Relaxed structures: amorphous SiO2/HfO2 with an oxide layer of 75% Ga and 25% Ce

Each slab has the added oxide between SiO2 below and HfO2 above. Learned potentials melted, quenched and relaxed it. DFT then relaxed only its middle, for up to 12 steps.

A slab (Ce2Ga6Hf24O109Si24), relaxed in r2SCAN:
165
Lattice="10.5 0 0 0 10.5 0 0 0 29" pbc="T T F"
O 2.996 5.014 5.07
O 5.246 6.572 5.411
O 5.366 3.873 5.471
Si 4.455 5.193 5.773
O 0.257 4.085 6.034
O 7.318 8.254 6.005
Si 1.819 4.564 6.138
O 7.016 1.911 6.21
O 10.146 8.079 6.359
Si 5.887 7.631 6.495
O 3.101 0.407 6.591
Si 5.922 2.995 6.731
O 2.465 3.141 6.659
O 4.772 8.794 6.748
O 1.563 6.036 6.801
Si 8.675 8.676 6.843
O 8.685 10.321 6.892
Si 8.118 1.306 7.244
Si 0.922 7.451 7.24
O 2.119 8.527 7.177
Si 3.167 1.871 7.339
Si 3.418 9.474 7.324
O 9.255 2.443 7.355
O 4.248 5.209 7.431
O 4.739 2.2 7.487
Si 10.026 3.853 7.488
O 6.521 4.073 7.822
O 9.201 5.213 7.888
O 6.17 6.789 7.869
Si 5.619 5.339 8.341
O 8.483 7.932 8.269
O 0.644 3.569 8.642
O 7.323 1.287 8.658
O 0.328 7.123 8.733
O 2.486 1.594 8.794
Si 9.276 6.598 8.787
O 3.622 9.763 8.927
Si 1.636 2.73 9.65
O 5.446 5.013 9.896
Si 7.036 0.928 10.19
O 2.859 3.536 10.341
O 8.597 6.569 10.253
O 6.816 9.827 10.32
Ga 4.661 3.298 10.545
Si 3.296 9.517 10.512
O 5.803 1.882 10.586
Ga 7.859 8.384 10.606
O 0.5 2.093 10.67
O 1.629 9.402 10.661
O 8.482 1.227 10.909
O 8.848 3.837 10.944
O 3.957 8.08 10.91
O 9.534 8.969 11.165
Si 9.5 2.413 11.321
O 6.522 7.348 11.416
Si 0.347 9.703 11.537
O 3.718 0.066 11.677
Ce 7.328 5.143 11.709
Si 5.065 7.733 12.057
O 5.294 3.972 12.157
O 0.438 0.077 12.823
O 9.592 2.319 12.928
O 4.576 6.403 12.857
O 5.309 8.993 13.018
O 2.885 4.364 13.242
Si 4.418 4.817 13.222
Si 4.226 10.237 13.259
O 7.392 5.744 13.63
Si 0.093 1.394 13.808
O 1.447 2.247 13.903
O 4.887 0.997 13.973
O 3.057 9.515 14.121
Si 1.993 3.671 14.433
O 5.169 4.515 14.616
O 0.871 4.808 14.782
O 9.979 0.901 15.165
Ga 6.399 5.82 15.224
O 7.415 0.927 15.584
Ga 5.627 1.141 15.679
O 8.833 9.17 15.715
O 2.813 3.419 15.755
Si 8.764 0.261 16.078
Ce 3.048 8.973 16.249
Si 0.269 4.841 16.299
Ga 4.278 4.238 16.388
O 4.83 6.09 16.528
O 10.138 6.342 16.499
O 5.397 2.73 16.613
O 10.055 3.428 16.57
O 7.331 6.516 16.587
Ga 8.75 7.624 16.574
O 1.401 9.949 16.639
O 4.873 10.138 16.566
O 9.17 0.493 17.696
O 1.248 4.884 17.681
O 3.96 4.291 18.24
O 1.473 8.06 18.306
O 9.396 8.112 18.277
O 4.116 8.228 18.255
O 6.67 8.311 18.336
O 6.63 1.089 18.372
Hf 5.641 6.551 18.395
O 1.097 1.27 18.52
Hf 0.17 3.067 18.497
O 6.471 4.62 18.463
Hf 0.376 9.86 18.475
O 4.045 1.146 18.596
Hf 5.477 2.778 18.709
O 9.438 4.782 18.741
Hf 0.204 6.456 18.744
Hf 5.437 9.953 18.704
Hf 8.099 1.058 19.817
Hf 2.646 1.301 19.927
O 1.673 3.215 19.902
Hf 7.898 4.629 19.934
Hf 3.013 4.701 19.915
Hf 2.883 8.139 19.886
Hf 8.086 8.224 19.923
O 7.034 6.473 20.029
O 1.779 9.9 20
O 9.504 2.634 20.116
O 1.763 6.299 20.051
O 6.968 2.805 20.169
O 4.343 6.412 20.169
O 6.956 9.923 20.233
O 9.544 9.948 20.218
O 4.219 2.96 20.408
O 9.584 6.662 20.407
O 4.285 9.746 20.372
O 3.129 1.173 22.004
O 8.38 1.173 21.993
O 3.13 4.652 22.002
O 8.381 4.65 21.994
O 3.142 8.161 21.999
O 8.393 8.162 21.989
O 0.41 1.164 22.199
O 5.658 1.163 22.198
O 0.41 4.657 22.2
O 5.659 4.657 22.198
O 0.421 8.16 22.19
O 5.669 8.161 22.187
Hf 4.542 2.911 22.49
Hf 9.793 2.909 22.483
Hf 4.554 6.41 22.481
Hf 9.806 6.408 22.476
Hf 4.553 9.911 22.483
Hf 9.806 9.91 22.474
Hf 1.884 1.161 23.59
Hf 7.137 1.162 23.582
Hf 1.885 4.656 23.589
Hf 7.137 4.657 23.582
Hf 1.891 8.159 23.583
Hf 7.143 8.16 23.575
O 8.438 6.409 23.945
O 8.439 9.913 23.944
O 0.736 2.909 24.013
O 3.18 2.912 23.971
O 5.989 2.911 24.011
O 8.43 2.911 23.962
O 0.747 6.413 24.007
O 3.188 6.409 23.953
O 5.998 6.414 24.003
O 0.746 9.907 24.006
O 3.187 9.912 23.955
O 5.999 9.908 24.005

A slab (Ce2Ga6Hf24O109Si24), relaxed in r2SCAN:
165
Lattice="10.5 0 0 0 10.5 0 0 0 29" pbc="T T F"
O 10.183 8.895 5.233
O 0.717 1.18 5.456
O 9.416 6.224 5.504
O 10.373 3.712 5.582
O 7.665 4.291 5.853
Si 0.645 10.102 5.928
O 4.187 0.811 5.951
O 5.076 3.48 5.996
Si 9.2 7.764 5.999
O 2.51 2.918 6.133
O 7.568 8.087 6.053
O 2.205 9.547 6.084
Si 9.216 4.729 6.158
Si 0.905 2.618 6.259
O 4.89 8.663 6.406
Si 3.995 2.358 6.525
Si 6.223 4.49 6.601
O 5.842 6.102 6.563
Si 3.746 9.859 6.624
Si 6.169 7.696 6.862
O 10.27 10.38 7.261
O 9.73 7.758 7.534
O 9.373 4.705 7.788
O 0.59 2.769 7.879
O 4.166 2.169 8.145
O 6.368 3.982 8.129
O 3.679 10.112 8.244
Si 9.988 9.17 8.275
O 6.127 0.39 8.426
O 6.428 7.874 8.485
Si 10.389 3.931 8.8
Si 4.596 0.791 8.907
O 0.977 9.071 8.895
O 8.571 9.499 8.952
O 8.328 1.53 9.233
Si 7.484 0.158 9.315
O 0.886 5.067 9.36
Si 6.354 4.446 9.648
O 7.173 5.802 9.781
Si 6.767 7.332 10.021
O 9.703 3.41 10.17
O 4.866 4.737 10.201
Si 1.362 8.493 10.34
O 4.453 1.109 10.455
Si 8.421 2.512 10.511
O 2.075 7.047 10.462
O 7.035 3.346 10.597
Si 1.404 5.581 10.797
O 7.049 10.362 10.831
O 5.432 7.552 10.961
O 7.995 7.714 11.033
O 2.321 9.618 10.97
O 10.455 8.452 11.11
O 2.507 4.487 11.252
Si 4.06 4.51 11.562
O 8.503 1.726 11.914
Si 4.575 1.516 12.013
O 0.398 5.716 12.032
Si 9.151 8.246 12.009
Si 7.495 0.482 12.35
O 4.486 3.12 12.25
Si 4.922 7.409 12.495
Si 2.727 9.78 12.502
O 5.911 0.93 12.645
O 4.256 5.82 12.617
O 8.655 9.702 12.569
O 3.308 0.774 12.716
O 3.805 8.579 12.875
O 9.659 7.652 13.468
O 1.508 9.507 13.542
O 5.983 7.522 13.668
Ga 0.477 6.265 13.765
O 7.699 0.614 14.092
O 2.251 6.784 14.507
O 2.67 3.679 14.61
Ga 3.426 5.307 14.558
Ce 9.679 9.899 14.699
O 5.694 2.208 15.114
O 0.003 5.158 15.095
Si 6.592 0.893 15.31
O 0.072 1.661 15.252
O 5.076 5.264 15.346
Hf 2.494 8.898 15.311
O 2.904 0.356 15.417
Hf 2.047 2.104 15.557
O 8.02 3.925 15.739
Ga 6.133 3.8 15.903
Ce 6.06 7.542 15.883
O 5.886 10.041 15.85
O 7.813 6.673 16.078
O 8.503 9.232 16.092
Ga 9.152 2.484 16.154
Ga 9.087 5.427 16.158
O 0.821 9.098 16.296
O 7.789 1.262 16.44
O 3.911 8.403 16.62
O 2.136 2.738 17.449
O 9.855 3.234 17.669
O 5.71 3.491 17.681
O 10.013 5.841 17.767
O 5.553 6.172 17.791
O 9.716 0.684 17.898
Hf 7.839 10.178 17.912
O 2.734 5.444 18.015
O 2.575 0.085 18.088
O 5.995 0.722 18.122
Hf 4.506 9.832 18.087
Hf 0.945 4.355 18.246
O 6.432 8.669 18.2
Ga 4.451 4.666 18.34
Hf 0.625 9.784 18.275
O 9.254 8.755 18.664
O 1.144 8.107 19.207
Hf 2.572 1.738 19.421
Hf 6.003 2.196 19.436
Hf 9.703 6.983 19.393
Hf 6.033 7.11 19.421
O 4.17 8.301 19.396
Hf 9.486 2.037 19.477
O 4.096 3.127 19.508
Hf 2.697 6.913 19.493
O 7.798 3.048 19.577
O 0.886 3.049 19.739
O 7.859 6.276 19.831
O 0.828 0.492 19.942
O 7.961 0.487 19.856
O 4.298 0.571 19.92
O 0.889 5.706 19.922
O 4.44 5.77 19.99
O 2.608 1.717 21.571
O 6.107 1.714 21.571
O 9.614 1.719 21.572
O 2.606 6.967 21.569
O 6.111 6.963 21.567
O 9.618 6.969 21.57
O 2.604 4.439 21.767
O 6.107 4.437 21.764
O 9.608 4.44 21.764
O 2.609 9.69 21.77
O 6.108 9.687 21.765
O 9.61 9.69 21.769
Hf 4.355 5.551 22.049
Hf 0.859 0.305 22.057
Hf 4.357 0.303 22.056
Hf 7.857 0.301 22.056
Hf 0.857 5.556 22.053
Hf 7.856 5.552 22.051
Hf 2.604 2.966 23.156
Hf 6.104 2.965 23.156
Hf 9.607 2.968 23.156
Hf 2.608 8.215 23.156
Hf 6.108 8.213 23.154
Hf 9.611 8.217 23.158
O 0.858 1.675 23.529
O 4.356 1.67 23.529
O 7.853 1.67 23.527
O 0.858 6.923 23.53
O 4.359 6.918 23.523
O 7.859 6.92 23.523
O 0.854 4.117 23.582
O 4.356 4.111 23.577
O 7.856 4.112 23.578
O 0.86 9.365 23.586
O 4.36 9.36 23.581
O 7.856 9.362 23.582

A slab (Ce2Ga6Hf24O109Si24), relaxed in r2SCAN:
165
Lattice="10.5 0 0 0 10.5 0 0 0 29" pbc="T T F"
O 1.71 0.561 5.294
O 2.025 3.406 5.421
O 8.828 3.955 5.732
O 2.77 6.049 5.684
O 9.518 6.581 5.673
O 4.935 7.755 5.797
O 2.35 8.626 5.801
O 10.242 9.147 5.767
Si 1.447 2 6.014
O 10.325 1.927 6.137
Si 1.227 9.735 6.137
O 7.623 1.511 6.242
Si 3.375 7.465 6.252
O 7.717 8.217 6.348
Si 2.111 4.739 6.397
Si 8.882 2.516 6.509
Si 9.522 5.212 6.516
Si 9.323 7.994 6.456
Si 6.15 8.318 6.768
O 0.576 4.932 6.896
O 5.924 9.937 6.86
Si 6.875 0.625 7.408
O 2.175 1.933 7.472
O 3.033 4.495 7.693
O 1.116 10.161 7.726
O 8.635 5.38 7.884
O 3.365 7.484 7.877
O 9.944 7.774 7.962
O 8.842 2.826 8.107
O 5.944 7.46 8.148
O 8.086 10.448 8.253
O 5.98 1.523 8.4
Si 1.67 0.915 8.624
Si 8.258 4.146 8.859
Si 4.543 7.228 8.967
O 6.67 3.954 9.082
Si 3.337 4.459 9.255
O 2.895 0.213 9.495
Si 5.744 2.698 9.482
O 4.224 3.141 9.509
O 4.221 5.782 9.63
Si 9.865 7.875 9.556
O 0.818 1.761 9.694
Si 8.343 10.267 9.848
O 4.363 8.467 9.977
O 9.729 9.45 9.993
O 1.961 4.178 10.066
O 8.505 7.159 10.132
O 8.916 4.322 10.309
O 0.649 7.23 10.26
O 7.114 9.354 10.428
Si 3.472 9.671 10.615
O 8.411 1.098 10.774
Si 1.407 2.823 10.796
O 6.111 2.275 11.006
Si 7.436 7.91 11.091
O 2.25 8.962 11.4
O 6.184 6.981 11.493
O 2.549 2.209 11.744
Si 1.404 7.621 11.663
O 4.429 10.345 11.716
Si 7.405 1.804 11.839
O 0.187 3.161 11.791
Si 9.345 4.032 11.832
O 2.274 6.309 12.058
O 8.163 3.083 12.543
O 8.169 8.213 12.516
O 9.58 5.29 12.752
O 0.402 7.956 12.862
O 6.838 0.824 13.003
O 4.55 5.573 13.01
Si 5.831 6.542 13.044
Ga 4.938 0.607 13.203
Ga 9.442 6.988 13.248
Si 3 5.834 13.428
Ga 2.607 2.737 13.451
O 7.065 5.704 13.634
O 5.584 7.891 13.962
O 4.175 1.986 14.109
O 2.428 4.461 14.066
Ce 7.71 9.504 14.368
O 9.525 10.447 14.394
O 2.943 7.023 14.505
O 1.29 2.132 14.58
O 2.644 9.911 14.619
Ga 7.451 4.321 14.671
O 8.898 7.526 14.884
O 5.397 10.326 15.007
Hf 0.918 0.225 15.121
Hf 3.955 8.55 15.136
O 6.33 3.133 15.369
O 8.797 4.478 15.803
Hf 5.221 1.717 15.987
Ga 9.626 8.104 16.412
O 0.566 9.203 16.517
Ce 1.657 3.401 16.552
O 8.061 9.25 16.565
O 1.255 1.196 16.904
O 3.865 8.053 17.048
O 3.709 2.272 17.105
O 2.764 5.104 17.201
O 9.927 6.643 17.521
O 6.45 1.229 17.624
Hf 8.696 4.934 17.697
O 6.987 5.985 17.653
O 10.322 3.518 17.852
Ga 1.042 10.227 18.144
O 9.654 0.408 18.15
Hf 7.699 10.113 18.338
O 3.113 10.338 18.347
O 5.867 8.912 18.806
O 8.087 3.385 18.949
Hf 3.826 8.595 18.856
O 2.061 3.369 18.995
Hf 3.219 1.74 19.137
Hf 3.152 5.014 19.084
O 1.318 8.646 19.121
Hf 9.875 2.087 19.209
Hf 6.788 7.095 19.234
O 8.489 8.467 19.175
O 4.708 3.555 19.302
Hf 6.363 2.428 19.373
Hf 10.362 7.348 19.381
O 4.735 6.475 19.623
O 1.23 1.014 19.721
O 8.078 1.015 19.848
O 1.4 6.011 19.78
O 8.521 6.019 19.799
O 4.961 0.956 19.866
O 3.106 2.16 21.43
O 6.606 2.167 21.435
O 10.099 2.164 21.424
O 3.114 7.408 21.425
O 6.621 7.415 21.429
O 10.104 7.41 21.42
O 3.111 4.881 21.626
O 6.61 4.888 21.632
O 10.109 4.881 21.622
O 3.113 10.133 21.617
O 6.611 10.137 21.625
O 10.107 10.136 21.614
Hf 1.358 0.748 21.903
Hf 4.861 0.751 21.916
Hf 8.358 0.755 21.909
Hf 1.36 5.994 21.907
Hf 4.861 5.999 21.914
Hf 8.363 6.003 21.911
Hf 3.106 3.41 23.017
Hf 6.608 3.417 23.022
Hf 10.106 3.411 23.014
Hf 3.112 8.662 23.008
Hf 6.616 8.665 23.014
Hf 10.111 8.664 23.004
O 1.351 2.114 23.378
O 4.853 2.117 23.391
O 8.359 2.122 23.387
O 1.358 4.558 23.441
O 4.855 4.56 23.446
O 8.36 4.565 23.442
O 1.36 7.367 23.373
O 4.866 7.368 23.384
O 8.37 7.371 23.386
O 1.361 9.808 23.428
O 4.861 9.808 23.438
O 8.364 9.815 23.436

A slab (Ce2Ga6Hf24O109Si24), relaxed in r2SCAN:
165
Lattice="10.5 0 0 0 10.5 0 0 0 29" pbc="T T F"
O 8.546 9.016 5.239
O 9.991 1.163 5.436
O 8.214 6.169 5.468
O 1.482 3.083 5.864
O 9.409 3.753 5.881
Si 7.879 7.685 6.002
Si 9.007 10.452 5.99
O 6.736 4.058 6.064
O 2.165 5.665 6.147
O 7.59 0.715 6.207
Si 10.462 2.546 6.225
O 6.249 7.796 6.157
Si 8.198 4.75 6.311
O 4.088 3.887 6.485
O 3.49 7.952 6.451
Si 2.477 4.132 6.632
O 5.176 10.099 6.673
Si 4.969 8.501 6.895
Si 2.273 7.023 7.046
Si 5.566 3.624 7.113
O 0.841 7.789 7.095
Si 6.334 0.602 7.225
O 9.816 9.944 7.315
O 5.664 2.043 7.425
O 8.616 7.689 7.44
O 10.492 2.224 7.807
Si 10.016 8.405 7.816
O 8.33 4.993 7.928
O 2.137 4.033 8.217
O 5.89 4.426 8.512
O 4.992 8.235 8.484
O 6.987 0.029 8.59
O 2.608 6.528 8.571
Si 7.31 4.896 9.192
Si 0.099 1.377 9.259
Si 2.047 5.202 9.348
O 1.333 0.339 9.366
O 10.243 8.235 9.361
O 9.223 0.579 9.516
O 7.226 6.412 9.886
Si 7.789 0.064 9.971
O 0.767 5.825 10.117
Ce 4.79 7.086 10.235
O 7.589 3.775 10.312
O 3.235 4.894 10.38
O 0.22 2.281 10.65
Si 0.339 7.377 10.597
O 7.712 9.03 10.58
O 6.901 1.194 10.728
O 5.076 3.045 10.917
Ga 1.88 10.158 10.974
Si 7.911 7.485 11.114
O 1.554 8.29 11.145
Si 6.656 2.73 11.193
O 3.595 0.215 11.278
O 9.459 7.131 11.432
Si 4.103 4.15 11.557
O 4.646 8.448 11.676
O 5.037 5.436 11.92
O 9.036 0.803 12.159
Si 10.382 1.685 12.173
O 6.959 7.143 12.324
Si 4.492 9.959 12.366
O 1.101 0.551 12.543
O 3.109 3.648 12.697
O 7.006 2.768 12.75
O 5.886 10.486 12.938
Ga 7.464 1.006 13.115
O 10.357 2.876 13.253
O 3.415 9.644 13.655
Hf 5.779 6.18 13.769
O 0.685 6.133 13.855
Ga 0.33 4.375 14.149
Si 3.38 3.798 14.338
Ga 1.569 10.22 14.265
O 0.473 8.796 14.396
O 4.261 5.128 14.494
O 5.157 7.856 14.505
O 8.255 0.671 14.75
O 4.15 2.497 14.808
O 7.09 5.312 14.887
Si 0.175 7.291 14.903
O 9.067 6.994 15.02
Si 4.096 8.91 15.034
O 1.915 3.976 15.059
O 9.435 4.352 15.511
O 2.098 0.699 15.715
Si 8.403 5.702 15.732
O 4.926 10.177 15.653
O 2.88 8.404 15.883
Ga 3.908 1.238 16.045
Hf 8.781 2.24 16.122
Hf 6.986 10.233 16.11
O 6.641 1.794 16.327
O 0.675 7.01 16.459
O 7.116 8.339 16.5
O 0.073 2.101 16.791
Ce 1.468 4.792 17.32
O 8.084 5.884 17.296
O 8.47 0.443 17.443
Hf 1.874 8.297 17.688
O 4.421 1.479 17.78
O 2.426 2.958 17.836
O 8.17 3.148 17.841
O 2.859 6.442 17.751
O 2.895 10.014 17.909
Hf 1.456 1.075 17.956
O 6.151 10.126 18.139
O 0.357 9.643 18.155
Hf 6.555 1.733 18.365
Ga 7.002 4.859 18.403
Hf 6.732 8.058 18.401
O 5.648 3.608 18.56
O 5.777 6.258 18.578
O 0.201 4.523 18.862
Hf 9.271 10.284 19.275
O 0.043 1.437 19.389
Hf 3.904 2.92 19.364
Hf 3.948 6.612 19.442
Hf 4.297 10.289 19.363
Hf 9.403 3.189 19.491
O 5.063 8.394 19.533
O 8.162 8.575 19.645
O 2.504 8.104 19.707
O 2.676 1.249 19.818
O 3.079 4.773 19.818
O 8.02 1.383 19.856
O 7.983 4.628 19.925
O 5.307 1.414 19.995
O 3.926 3.068 21.503
O 9.177 3.069 21.51
O 3.928 6.567 21.502
O 9.179 6.565 21.509
O 3.928 10.064 21.502
O 9.18 10.066 21.51
O 1.399 3.071 21.698
O 6.651 3.072 21.702
O 1.401 6.57 21.7
O 6.653 6.572 21.703
O 1.4 10.071 21.701
O 6.652 10.073 21.701
Hf 2.514 1.322 21.986
Hf 7.766 1.322 21.993
Hf 2.515 4.821 21.986
Hf 7.767 4.822 21.995
Hf 2.516 8.321 21.987
Hf 7.768 8.322 21.994
Hf 5.179 3.071 23.087
Hf 10.432 3.07 23.093
Hf 5.179 6.571 23.088
Hf 10.432 6.57 23.092
Hf 5.179 10.07 23.087
Hf 10.432 10.071 23.093
O 1.077 1.322 23.514
O 3.884 1.319 23.457
O 6.325 1.321 23.515
O 9.136 1.322 23.466
O 1.079 4.82 23.513
O 3.886 4.822 23.458
O 6.326 4.821 23.515
O 9.137 4.822 23.469
O 1.078 8.322 23.513
O 3.886 8.319 23.46
O 6.326 8.323 23.514
O 9.138 8.318 23.467

A slab (Ce2Ga6Hf24O109Si24), relaxed in r2SCAN:
165
Lattice="10.5 0 0 0 10.5 0 0 0 29" pbc="T T F"
O 1.194 2.421 5.266
O 9.444 0.815 5.626
O 1.853 4.984 5.649
O 3.773 2.955 5.692
O 1.628 7.661 5.744
O 5.391 8.342 5.9
O 7.312 9.922 5.925
O 5.031 0.62 6.04
Si 2.246 3.444 5.984
O 3.962 6.274 5.97
O 1.341 10.381 6.045
Si 0.433 1.247 6.088
O 9.752 8.802 6.215
Si 2.404 6.354 6.339
O 6.418 5.698 6.471
Si 0.856 8.887 6.483
Si 5.823 9.786 6.514
Si 8.786 10.09 6.478
Si 4.861 2.137 6.599
O 6.269 3.005 6.611
Si 5.295 6.881 6.614
Si 6.443 4.4 7.463
O 0.125 1.775 7.592
O 2.088 3.343 7.583
O 2.34 6.485 7.968
O 4.353 1.982 8.15
O 1.108 8.76 8.08
O 5.719 9.681 8.143
O 8.699 10.322 8.093
O 5.27 7.155 8.216
O 5.158 4.375 8.459
O 7.704 4.504 8.494
Si 0.986 2.712 8.572
Si 1.553 7.498 8.982
Si 5.941 8.342 9.071
O 0.121 3.906 9.219
Si 4.583 3.112 9.302
O 7.512 8.297 9.42
Si 8.309 9.735 9.524
O 0.405 6.623 9.629
O 1.515 1.709 9.75
O 3.36 3.729 10.148
Si 7.909 4.386 10.136
O 2.575 8.018 10.081
O 7.31 0.304 10.187
Si 0.182 5.155 10.239
O 5.587 2.384 10.338
O 5.036 8.65 10.415
O 9.633 9.504 10.396
O 8.133 2.801 10.456
O 9.145 5.284 10.615
Si 6.981 1.737 10.832
Si 3.539 8.89 11.011
O 2.993 10.437 11.079
Si 1.873 1.133 11.224
O 6.851 4.956 11.259
O 1.263 4.783 11.377
Si 2.667 3.978 11.602
Si 10.209 9.582 11.897
O 0.559 0.505 12.002
O 2.34 2.435 12.125
O 0.69 8.363 12.198
O 6.896 1.415 12.412
O 3.432 8.248 12.541
O 3.555 4.902 12.569
Si 7.491 5.385 12.74
O 7.727 7.014 12.737
O 6.412 9.231 12.934
O 8.987 9.47 12.967
O 8.908 4.712 13.109
Si 6.125 0.293 13.288
O 4.576 0.669 13.444
Ga 3.759 6.515 13.363
Si 7.781 8.462 13.421
Ga 1.788 8.519 13.609
O 6.461 4.854 13.865
O 2.141 6.859 14.36
O 9.275 2.243 14.475
O 5.089 6.958 14.491
Ga 9.504 4.229 14.712
O 1.346 9.888 14.699
O 6.753 0.36 14.792
O 0.792 3.733 15.082
O 7.809 8.329 15.065
Ce 0.688 1.3 15.244
Ga 4.508 1.304 15.158
O 5.71 2.712 15.534
Hf 7.702 1.86 15.626
O 3.586 4.797 15.585
Hf 5.571 4.883 15.618
O 9.975 6.03 15.558
Hf 1.724 5.356 15.653
O 2.817 1.581 15.787
Hf 5.657 8.275 15.912
O 8.216 3.878 16.149
O 4.551 10.049 16.129
O 6.843 6.467 16.427
O 9.017 0.533 16.45
Hf 8.695 7.066 16.616
O 4.279 7.24 16.933
O 1.01 1.399 17.561
O 1.494 5.718 17.632
Ce 3.08 0.25 17.72
O 5.973 4.543 17.709
O 6.645 8.978 17.688
O 1.632 8.874 17.811
O 7.316 1.839 17.887
O 9.338 8.534 17.98
Hf 7.927 3.92 18.096
Hf 8.149 10.315 18.058
O 9.045 5.692 18.28
Hf 2.923 7.334 18.291
O 4.343 1.56 18.693
O 3.996 8.93 19.03
O 9.601 3.367 19.081
Hf 0.361 5.181 19.261
Hf 0.335 9.022 19.317
O 9.553 0.213 19.427
Hf 0.405 1.841 19.37
Ga 5.95 1.793 19.435
Hf 5.511 5.433 19.438
O 3.704 5.907 19.403
Ga 5.763 8.845 19.447
O 6.705 0.04 19.806
O 1.489 3.585 19.84
O 1.153 7.107 19.812
O 6.511 7.117 19.81
O 1.589 0.112 19.863
O 6.663 3.562 19.879
O 0.28 1.823 21.509
O 5.53 1.821 21.511
O 0.278 5.324 21.508
O 5.529 5.324 21.51
O 0.279 8.825 21.508
O 5.528 8.822 21.508
O 2.808 1.815 21.705
O 8.057 1.817 21.706
O 2.807 5.314 21.705
O 8.058 5.315 21.707
O 2.807 8.816 21.705
O 8.057 8.816 21.704
Hf 1.694 0.066 21.994
Hf 6.944 0.065 21.993
Hf 1.695 3.566 21.993
Hf 6.945 3.567 21.994
Hf 1.695 7.066 21.991
Hf 6.944 7.066 21.993
Hf 4.28 1.815 23.095
Hf 9.531 1.816 23.095
Hf 4.279 5.315 23.094
Hf 9.531 5.316 23.093
Hf 4.28 8.814 23.093
Hf 9.53 8.816 23.094
O 0.326 0.07 23.467
O 3.135 0.065 23.519
O 5.576 0.067 23.465
O 8.385 0.066 23.518
O 0.326 3.571 23.463
O 3.134 3.564 23.52
O 5.575 3.57 23.466
O 8.385 3.566 23.522
O 0.326 7.071 23.464
O 3.135 7.064 23.517
O 5.575 7.07 23.466
O 8.386 7.066 23.519
